Relaxed structures from a DFT study of Mn at the coincidence interface of Rh(111) with O-terminated α-quartz SiO2(0001)

They can include metastable forms and reference structures, such as a clean host or a free molecule. Learned potentials proposed many of the starting structures, and made any amorphous part.

A slab (MnO48Rh91Si20, net moment 11.4 μB), relaxed in r2SCAN with the first 25 atoms held:
160
Lattice="9.4058 2.3273 0 -6.7184 6.982 0 0 0 39.36" pbc="T T F"
Si 6.759 2.801 15.211
Si -1.368 5.138 15.159
Si 3.538 5.823 15.162
Si 2.086 1.313 15.308
O 3.373 4.377 15.846
O -1.417 3.805 16.044
O 6.399 4.162 15.973
O -1.533 6.417 16.189
O -4.511 6.906 16.183
O 1.36 2.375 16.344
O -0.164 8.589 16.314
O 3.611 6.901 16.414
Rh -2.983 6.443 17.659
Rh 3.714 4.147 17.835
Rh -0.254 1.803 17.93
Rh 5.121 1.808 17.916
Rh 1.062 4.144 17.946
Rh 6.403 4.155 17.924
Rh -0.327 6.392 17.92
Rh 5.032 6.444 17.935
Rh -5.687 6.505 17.917
Rh 1.053 8.769 17.938
Rh 2.431 1.874 18.037
Rh -1.655 4.065 17.965
Rh 2.333 6.461 17.959
O 1.912 7.924 6.346
O 1.716 5.083 6.453
O 8.933 2.306 6.639
Mn 3.543 5.011 6.677
O 5.044 6.057 6.765
O 3.839 3.313 7.129
O 0.75 7.49 7.174
O -1.82 7.787 7.184
Si 1.133 5.935 7.69
Si 4.607 2.206 8.001
O -5.208 5.861 8.012
Si -4.117 4.648 8.072
Si -6.359 6.984 8.101
O -2.615 5.152 8.384
O 1.125 1.394 8.453
O 6.023 2.803 8.522
O -0.067 5.359 8.574
O 2.464 6.017 8.643
O 3.647 1.689 9.232
O 8.591 2.191 9.21
Si -1.395 5.044 9.448
O 4.937 6.074 9.384
Si 2.143 1.403 9.738
Si 7.073 2.479 9.711
Si 3.44 5.938 9.936
O -1.268 3.592 10.171
O -4.754 6.947 10.478
O -0.147 8.142 10.457
O 3.323 4.503 10.61
O -1.556 6.045 10.712
O 7 3.686 10.77
O 1.728 2.491 10.862
O 3.097 7.123 10.958
Si -1.921 2.751 11.399
Si -0.93 7.275 11.545
Si -5.612 6.119 11.574
Si 2.427 3.697 11.67
O -3.168 3.552 12.049
O 9.299 2.318 12.192
O 1.28 4.638 12.277
O -2.162 8.01 12.297
O -0.917 2.413 12.65
O -4.596 5.684 12.734
O 0.166 6.918 12.684
O 3.408 3.276 12.869
Si -3.67 4.486 13.264
Si -0.288 1.092 13.353
Si 1.015 5.763 13.403
Si 4.336 2.115 13.477
O 5.783 2.634 13.933
O 1.178 1.364 13.975
O -2.411 5.221 13.956
O 2.379 6.27 14.108
O 4.926 5.943 14.341
O 8.25 2.825 14.584
O 0.135 5.164 14.597
O 3.596 1.555 14.802
Rh 5.075 3.372 20.044
Rh 7.77 3.383 20.048
Rh 1.03 5.692 20.042
Rh 1.056 1.027 20.119
Rh 3.757 1.038 20.052
Rh -3.013 3.373 20.057
Rh -0.314 3.374 20.117
Rh 2.403 3.378 20.12
Rh -4.314 5.701 20.073
Rh -1.671 5.694 20.064
Rh 3.727 5.69 20.122
Rh -0.296 8.007 20.129
Rh 2.403 8.037 20.059
Rh -1.641 2.573 22.276
Rh 1.046 2.577 22.288
Rh 3.738 2.573 22.257
Rh 6.425 2.575 22.283
Rh 9.105 2.571 22.257
Rh -2.988 4.917 22.258
Rh -0.31 4.898 22.295
Rh 2.388 4.909 22.28
Rh 5.077 4.901 22.264
Rh -4.326 7.229 22.269
Rh -1.628 7.229 22.299
Rh 1.042 7.222 22.276
Rh 3.732 7.228 22.294
Rh -0.295 1.8 24.47
Rh 2.397 1.799 24.475
Rh 5.077 1.799 24.477
Rh -1.655 4.128 24.481
Rh 1.045 4.13 24.472
Rh 3.735 4.122 24.469
Rh 6.417 4.128 24.464
Rh -5.671 6.453 24.47
Rh -2.984 6.461 24.481
Rh -0.293 6.45 24.494
Rh 2.393 6.456 24.473
Rh 5.075 6.454 24.47
Rh 1.044 8.784 24.473
Rh 1.043 1.031 26.665
Rh 3.733 1.025 26.676
Rh -2.983 3.351 26.658
Rh -0.293 3.35 26.678
Rh 2.386 3.365 26.667
Rh 5.072 3.354 26.669
Rh 7.766 3.358 26.666
Rh -4.331 5.678 26.679
Rh -1.636 5.679 26.697
Rh 1.046 5.686 26.673
Rh 3.736 5.675 26.685
Rh -0.294 8.015 26.697
Rh 2.396 8.012 26.666
Rh -1.642 2.587 28.848
Rh 9.103 2.578 28.844
Rh -2.984 4.9 28.849
Rh -4.321 7.232 28.848
Rh 1.067 2.582 28.854
Rh 3.725 2.607 28.885
Rh 6.404 2.585 28.854
Rh -0.293 4.911 28.858
Rh 2.419 4.894 28.887
Rh 5.053 4.881 28.883
Rh -1.646 7.237 28.88
Rh 1.044 7.231 28.852
Rh 3.736 7.218 28.85
Rh -0.304 1.803 31.007
Rh 2.382 1.798 30.988
Rh 5.048 1.945 31
Rh -1.635 4.121 31.016
Rh 1.035 4.124 30.983
Rh 6.438 4.129 30.985
Rh -3.082 6.386 31.044
Rh -0.207 6.42 31.046
Rh 5.075 6.435 30.983
Rh -5.68 6.466 31.01
Rh 2.401 6.481 30.983
Rh 1.053 8.781 31.012
Rh -1.676 7.296 32.828
